Relaxed structures: Ga2TeSe

A uniaxial stress strained Ga2TeSe along [11-20]. Positive strain is tensile. Indices refer to the conventional cell of the ordered crystal (P-6m2). The atoms and the rest of the lattice relaxed, so that the only stress is the imposed one.

Ga2TeSe (P-6m2), relaxed in vdW-DF2 (VASP):
{"group": "P-6m2", "cell": {"a": 4.146, "c": 16.907}, "sites": [["Ga", "2g", 0, 0, 0.0749], ["Ga", "2h", "1/3", "2/3", 0.4245], ["Se", "2g", 0, 0, 0.3596], ["Te", "2i", "2/3", "1/3", 0.1542]]}

Ga2TeSe (P-6m2), -2.4% uniaxial strain along [11-20], relaxed in rVV10 (our DFT code):
{"group": "Amm2", "cell": {"a": 16.37, "b": 3.928, "c": 7.011}, "sites": [["Ga", "4c", 0.0753, 0, 0.998], ["Ga", "4c", 0.424, 0, 0.6714], ["Se", "4c", 0.3561, 0, 0.0026], ["Te", "4c", 0.1581, 0, 0.3279]]}

Ga2TeSe (P-6m2), -2.4% uniaxial strain along [11-20], relaxed in r2SCAN+D3(BJ) (our DFT code):
{"group": "Amm2", "cell": {"a": 16.531, "b": 3.828, "c": 6.831}, "sites": [["Ga", "4c", 0.073, 0, 0.9963], ["Ga", "4c", 0.4263, 0, 0.6733], ["Se", "4c", 0.3601, 0, 0.0043], ["Te", "4c", 0.1539, 0, 0.3261]]}

Ga2TeSe (P-6m2), -2.4% uniaxial strain along [11-20], relaxed in vdW-DF2 (VASP):
{"group": "Amm2", "cell": {"a": 16.997, "b": 4.047, "c": 7.217}, "sites": [["Ga", "4c", 0.0742, 0, 0.9988], ["Ga", "4c", 0.4249, 0, 0.6704], ["Se", "4c", 0.3593, 0, 0.002], ["Te", "4c", 0.1539, 0, 0.3288]]}

Ga2TeSe (P-6m2), -1.2% uniaxial strain along [11-20], relaxed in HSE06+D3 (VASP):
{"group": "Amm2", "cell": {"a": 16.686, "b": 3.878, "c": 6.817}, "sites": [["Ga", "4c", 0.073, 0, 0.9999], ["Ga", "4c", 0.4265, 0, 0.6682], ["Se", "4c", 0.3615, 0, 0.0004], ["Te", "4c", 0.1526, 0, 0.3315]]}

Ga2TeSe (P-6m2), -1.2% uniaxial strain along [11-20], relaxed in rVV10 (our DFT code):
{"group": "Amm2", "cell": {"a": 16.316, "b": 3.976, "c": 6.991}, "sites": [["Ga", "4c", 0.0756, 0, 0.9994], ["Ga", "4c", 0.4237, 0, 0.6687], ["Se", "4c", 0.3561, 0, 0.001], ["Te", "4c", 0.1582, 0, 0.331]]}

Ga2TeSe (P-6m2), -1.2% uniaxial strain along [11-20], relaxed in r2SCAN+D3(BJ) (our DFT code):
{"group": "Amm2", "cell": {"a": 16.485, "b": 3.875, "c": 6.812}, "sites": [["Ga", "4c", 0.0733, 0, 0], ["Ga", "4c", 0.4261, 0, 0.6681], ["Se", "4c", 0.3602, 0, 0.0003], ["Te", "4c", 0.1539, 0, 0.3316]]}

Ga2TeSe (P-6m2), -1.2% uniaxial strain along [11-20], relaxed in vdW-DF2 (VASP):
{"group": "Amm2", "cell": {"a": 16.962, "b": 4.096, "c": 7.201}, "sites": [["Ga", "4c", 0.0746, 0, 0.9984], ["Ga", "4c", 0.4248, 0, 0.6694], ["Se", "4c", 0.3597, 0, 0.0019], ["Te", "4c", 0.1541, 0, 0.3303]]}

Ga2TeSe (P-6m2), +1.2% uniaxial strain along [11-20], relaxed in HSE06+D3 (VASP):
{"group": "Amm2", "cell": {"a": 16.625, "b": 3.973, "c": 6.781}, "sites": [["Ga", "4c", 0.0733, 0, 0.9992], ["Ga", "4c", 0.4261, 0, 0.3355], ["Se", "4c", 0.362, 0, 0.0011], ["Te", "4c", 0.1523, 0, 0.6641]]}

Ga2TeSe (P-6m2), +1.2% uniaxial strain along [11-20], relaxed in rVV10 (our DFT code):
{"group": "Amm2", "cell": {"a": 16.211, "b": 4.073, "c": 6.95}, "sites": [["Ga", "4c", 0.0762, 0, 0.999], ["Ga", "4c", 0.4232, 0, 0.3357], ["Se", "4c", 0.3561, 0, 0.0013], ["Te", "4c", 0.1583, 0, 0.6639]]}

Ga2TeSe (P-6m2), +1.2% uniaxial strain along [11-20], relaxed in r2SCAN+D3(BJ) (our DFT code):
{"group": "Amm2", "cell": {"a": 16.388, "b": 3.969, "c": 6.775}, "sites": [["Ga", "4c", 0.0738, 0, 0], ["Ga", "4c", 0.4256, 0, 0.3348], ["Se", "4c", 0.3604, 0, 0.0004], ["Te", "4c", 0.1539, 0, 0.6649]]}

Ga2TeSe (P-6m2), +1.2% uniaxial strain along [11-20], relaxed in vdW-DF2 (VASP):
{"group": "Amm2", "cell": {"a": 16.868, "b": 4.196, "c": 7.162}, "sites": [["Ga", "4c", 0.0751, 0, 0.9982], ["Ga", "4c", 0.4242, 0, 0.3363], ["Se", "4c", 0.3597, 0, 0.0021], ["Te", "4c", 0.1542, 0, 0.6634]]}

Ga2TeSe (P-6m2), +2.4% uniaxial strain along [11-20], relaxed in HSE06+D3 (VASP) (doubtful: two programs disagree under rVV10):
{"group": "Amm2", "cell": {"a": 16.535, "b": 4.02, "c": 6.759}, "sites": [["Ga", "4c", 0.0737, 0, 0.9969], ["Ga", "4c", 0.4257, 0, 0.3392], ["Se", "4c", 0.3617, 0, 0.0038], ["Te", "4c", 0.1526, 0, 0.6601]]}

Ga2TeSe (P-6m2), +2.4% uniaxial strain along [11-20], relaxed in rVV10 (our DFT code) (doubtful: two programs disagree under rVV10):
{"group": "Amm2", "cell": {"a": 16.152, "b": 4.121, "c": 6.927}, "sites": [["Ga", "4c", 0.0765, 0, 0.9958], ["Ga", "4c", 0.4228, 0, 0.3404], ["Se", "4c", 0.3561, 0, 0.0048], ["Te", "4c", 0.1584, 0, 0.659]]}

Ga2TeSe (P-6m2), +2.4% uniaxial strain along [11-20], relaxed in r2SCAN+D3(BJ) (our DFT code) (doubtful: two programs disagree under rVV10):
{"group": "Amm2", "cell": {"a": 16.333, "b": 4.016, "c": 6.754}, "sites": [["Ga", "4c", 0.074, 0, 0.9963], ["Ga", "4c", 0.4253, 0, 0.3399], ["Se", "4c", 0.3605, 0, 0.0043], ["Te", "4c", 0.1539, 0, 0.6595]]}

Ga2TeSe (P-6m2), +2.4% uniaxial strain along [11-20], relaxed in LDA (VASP):
{"group": "Amm2", "cell": {"a": 15.695, "b": 3.979, "c": 6.702}, "sites": [["Ga", "4c", 0.0763, 0, 0.9984], ["Ga", "4c", 0.4231, 0, 0.3378], ["Se", "4c", 0.3553, 0, 0.0022], ["Te", "4c", 0.1596, 0, 0.6616]]}

Ga2TeSe (P-6m2), +2.4% uniaxial strain along [11-20], relaxed in vdW-DF2 (VASP):
{"group": "Amm2", "cell": {"a": 16.806, "b": 4.246, "c": 7.139}, "sites": [["Ga", "4c", 0.0754, 0, 0.9954], ["Ga", "4c", 0.4239, 0, 0.3403], ["Se", "4c", 0.3597, 0, 0.0053], ["Te", "4c", 0.1543, 0, 0.659]]}

Ga2TeSe (P-6m2), +2.4% uniaxial strain along [11-20], other dimensions held, relaxed in HSE06+D3 (VASP):
{"group": "Amm2", "cell": {"a": 16.67, "b": 4.02, "c": 6.799}, "sites": [["Ga", "4c", 0.0732, 0, 0.9965], ["Ga", "4c", 0.4263, 0, 0.339], ["Se", "4c", 0.363, 0, 0.004], ["Te", "4c", 0.1512, 0, 0.6605]]}

Ga2TeSe (P-6m2), +2.4% uniaxial strain along [11-20], other dimensions held, relaxed in rVV10 (our DFT code):
{"group": "Amm2", "cell": {"a": 16.266, "b": 4.121, "c": 6.971}, "sites": [["Ga", "4c", 0.0761, 0, 0.9982], ["Ga", "4c", 0.4232, 0, 0.3373], ["Se", "4c", 0.3571, 0, 0.0024], ["Te", "4c", 0.1573, 0, 0.6621]]}

Ga2TeSe (P-6m2), +2.4% uniaxial strain along [11-20], other dimensions held, relaxed in r2SCAN+D3(BJ) (our DFT code):
{"group": "Amm2", "cell": {"a": 16.439, "b": 4.016, "c": 6.794}, "sites": [["Ga", "4c", 0.0737, 0, 0.9975], ["Ga", "4c", 0.4257, 0, 0.338], ["Se", "4c", 0.3615, 0, 0.003], ["Te", "4c", 0.1528, 0, 0.6614]]}

Ga2TeSe (P-6m2), +2.4% uniaxial strain along [11-20], other dimensions held, relaxed in vdW-DF2 (VASP):
{"group": "Amm2", "cell": {"a": 16.914, "b": 4.246, "c": 7.181}, "sites": [["Ga", "4c", 0.0751, 0, 0.9964], ["Ga", "4c", 0.4242, 0, 0.3387], ["Se", "4c", 0.3605, 0, 0.0041], ["Te", "4c", 0.1533, 0, 0.6608]]}
